Relaxed surfaces of Ge2K2O5 (P21/c)

Miller indices refer to the conventional cell with roughly a = 8.8 Å, b = 5.2 Å, c = 14.1 Å, beta = 103.0°. A slab's termination, or an adsorbate's site, needn't be the most stable one. Unless it was free, the lattice is the bulk crystal's, which may come from another functional.

A (001) slab (8 Ge, 8 K and 20 O atoms), relaxed in r2SCAN:
36
Lattice="5.2391 0 0 0 8.8447 0 0 0 28.5994" pbc="T T F"
K 4.048 0.502 7.994
K 1.333 6.84 8.402
O 1.374 0.672 8.457
O 4.022 6.86 8.963
Ge 1.603 1.373 9.997
O 1.32 3.117 9.967
O 3.331 1.155 10.419
Ge 3.755 6.26 10.537
O 2.046 5.749 10.661
O 4.662 4.85 11.097
Ge 1.132 4.344 11.233
O 0.71 0.6 11.315
Ge 4.229 0.383 11.735
O 3.945 7.473 11.822
O 1.399 3.848 12.841
O 3.962 1.018 13.287
K 3.952 3.621 13.438
K 1.389 1.303 13.938
K 3.85 7.542 14.661
K 1.287 5.224 15.162
O 1.277 7.827 15.313
O 3.841 4.997 15.759
O 1.294 1.371 16.777
Ge 1.01 8.462 16.864
O 4.529 8.245 17.284
Ge 4.108 4.501 17.367
O 0.577 3.995 17.503
O 3.193 3.095 17.939
Ge 1.484 2.585 18.063
O 1.908 7.69 18.18
O 3.919 5.728 18.632
Ge 3.636 7.472 18.602
O 1.217 1.984 19.637
O 3.865 8.173 20.142
K 3.906 2.005 20.198
K 1.192 8.342 20.605
